Relaxed structures from a DFT study of the aqueous cleavage of the Si-N bond of Si(OH)3-NH2 (a cluster model of silicon nitride) by water; 6 further explicit waters

They can include metastable forms and fragments. Learned potentials proposed many of the starting structures.

The reactants' complex (19 H, 1 N, 10 O and 1 Si atoms, singlet), relaxed in B3LYP-D4 in a continuum of water:
31
pbc="F F F"
O 1.246 -2.368 0.709
Si 0.331 -1.042 0.947
O 0.897 0.35 0.455
O -0.187 -1.146 2.49
N -1.189 -1.343 -0.063
O -0.425 -0.728 -2.77
O 0.9 2.329 2.28
O -1.451 1.139 3.173
O -0.795 2.071 -0.764
O 2.902 -2.345 -1.422
O 2.045 0.197 -1.925
O -2.791 0.994 0.73
H 1.853 -2.399 -0.079
H -3.692 1.271 0.506
H -0.678 -0.352 2.839
H -1.935 -0.662 0.179
H -0.988 -1.218 -1.08
H 0.483 -0.374 -2.618
H -0.307 -1.475 -3.375
H 0.783 3.158 1.792
H 0.962 1.623 1.579
H -2.038 1.178 2.384
H -0.681 1.706 2.934
H -0.142 1.442 -0.35
H -0.873 1.776 -1.683
H 2.603 -2.93 -2.135
H 2.71 -1.429 -1.74
H 2.53 0.993 -2.188
H 1.69 0.36 -1
H -2.187 1.505 0.13
H -1.579 -2.283 0.067

The products' complex (19 H, 1 N, 10 O and 1 Si atoms, singlet), relaxed in B3LYP-D4 in a continuum of water:
31
pbc="F F F"
O 1.907 -2.316 -1.569
Si 0.772 -1.514 -0.668
O 0.067 -2.664 0.284
O -0.444 -0.974 -1.666
N -1.875 1.842 -0.083
O -1.68 -1.382 2.028
O 2.234 1.824 -1.171
O -0.174 1.679 -2.364
O 3.542 -0.748 1.752
O -0.095 0.837 1.871
O 1.472 -0.328 0.13
O -2.943 -0.8 -0.418
H 1.596 -3.025 -2.151
H -0.577 -2.325 0.948
H -0.346 -0.057 -2.021
H -2.459 2.663 0.099
H -1.223 1.668 0.712
H -1.915 -1.716 2.906
H -1.151 -0.558 2.172
H 2.31 2.539 -0.521
H 1.988 1.003 -0.639
H 0.416 1.25 2.583
H 0.742 1.863 -2.021
H 2.758 -0.627 1.144
H 3.314 -1.514 2.298
H -1.321 1.972 -0.953
H 0.572 0.417 1.237
H -0.212 2.041 -3.262
H -2.464 0.989 -0.2
H -2.686 -1.078 0.487
H -2.126 -0.963 -0.943

An intermediate (19 H, 1 N, 10 O and 1 Si atoms, singlet), relaxed in B3LYP-D4 in a continuum of water:
31
pbc="F F F"
O -1.124 -1.727 1.473
Si -0.802 -0.192 0.899
O -0.834 0.106 -0.675
O -0.416 0.993 1.985
N -2.685 0.216 1.199
O 1.142 -0.743 0.87
O 1.528 -2.828 -0.737
O -2.947 1.001 -2.002
O 2.109 1.939 2.546
O -0.363 -1.826 -2.375
O 2.727 1.252 -0.046
O 0.784 1.836 -1.773
H -0.37 -2.316 1.612
H 0.133 1.19 -1.345
H 0.519 1.224 2.19
H -2.907 1.179 0.932
H -3.297 -0.39 0.645
H 1.315 -1.545 0.293
H 1.768 -0.045 0.539
H 0.822 -2.593 -1.397
H 1.242 -3.665 -0.339
H -2.149 0.662 -1.499
H -2.626 1.15 -2.903
H 2.623 1.385 3.153
H 2.497 1.771 1.658
H -0.584 -1.085 -1.723
H -1.175 -2.347 -2.457
H 2.092 1.563 -0.752
H 3.553 1.018 -0.493
H 0.391 2.714 -1.657
H -2.967 0.106 2.178

An intermediate (19 H, 1 N, 10 O and 1 Si atoms, singlet), relaxed in B3LYP-D4 in a continuum of water:
31
pbc="F F F"
O -1.243 -1.677 1.503
Si -1.019 -0.08 1.092
O -1.144 0.363 -0.485
O -0.806 1.073 2.247
N -2.94 0.13 1.293
O 0.854 -0.406 0.992
O 1.497 -2.359 -0.596
O 0.781 -1.236 -2.925
O 1.596 2.321 2.665
O -2.004 -1.471 -2.337
O 2.306 1.605 0.118
O 0.836 1.178 -1.861
H -0.454 -2.225 1.618
H -0.326 0.704 -1.03
H 0.087 1.455 2.428
H -3.261 -0.078 2.243
H -3.235 1.088 1.082
H 1.129 -1.177 0.388
H 1.458 0.36 0.731
H 1.289 -1.995 -1.505
H 2.449 -2.544 -0.6
H -0.179 -1.431 -2.88
H 0.837 -0.282 -2.602
H 1.436 3.269 2.782
H 1.936 2.225 1.744
H -1.781 -0.829 -1.619
H -2.193 -2.302 -1.876
H 1.753 1.515 -0.774
H 3.22 1.357 -0.087
H 0.587 1.934 -2.412
H -3.465 -0.485 0.663

An intermediate (19 H, 1 N, 10 O and 1 Si atoms, singlet), relaxed in B3LYP-D4 in a continuum of water:
31
pbc="F F F"
O 1 -0.823 0.704
Si 1.188 0.662 1.433
O -0.13 1.72 1.472
O 2.468 0.94 2.479
N 0.317 -0.169 3.012
O -2.556 0.431 0.783
O -1.255 -1.804 -2.283
O 0.429 1.859 -2.191
O 1.933 1.377 0.026
O 1.447 -1.367 -1.938
O -1.428 -2.126 0.515
O -2.088 0.739 -1.963
H -0.536 -1.734 0.664
H -0.103 2.394 0.776
H 3.255 1.323 2.066
H 0.846 -0.975 3.356
H 0.234 0.488 3.793
H -2.254 -0.507 0.758
H -1.769 0.924 1.1
H -1.655 -2.243 -3.048
H 0.509 -1.591 -2.153
H -1.204 1.179 -2.01
H 0.857 1.398 -2.928
H 2.339 2.245 0.163
H 0.988 1.645 -1.399
H 1.932 -2.201 -2.029
H 1.275 -0.919 -0.241
H -0.629 -0.502 2.804
H -1.479 -2.188 -0.463
H -2.304 0.702 -1.001
H -1.629 -0.879 -2.262

An intermediate (19 H, 1 N, 10 O and 1 Si atoms, singlet), relaxed in B3LYP-D4 in a continuum of water:
31
pbc="F F F"
O 0.684 -0.721 0.235
Si 0.857 0.721 0.937
O -0.45 1.807 1.021
O 2.196 1.074 1.895
N 0.072 -0.004 2.647
O -2.779 0.589 0.05
O 1.804 -2.81 1.439
O 0.476 1.015 -2.692
O 1.549 1.534 -0.516
O 0.957 -1.438 -2.199
O -1.656 -1.917 0.257
O -2.083 1.353 -2.453
H -0.744 -1.484 0.287
H -0.426 2.493 0.338
H 2.941 1.451 1.405
H 0.025 0.686 3.401
H -0.878 -0.353 2.5
H -2.508 -0.359 0.13
H -2.043 1.065 0.495
H 1.377 -2.022 0.99
H 1.13 -3.505 1.406
H -0.534 1.141 -2.61
H 0.651 0.001 -2.667
H 1.794 2.466 -0.412
H 0.919 1.322 -1.769
H 1.88 -1.677 -2.376
H 0.914 -1.175 -1.204
H 0.622 -0.794 2.995
H -1.773 -2.326 1.127
H -2.39 1.036 -1.558
H -2.582 0.831 -3.1
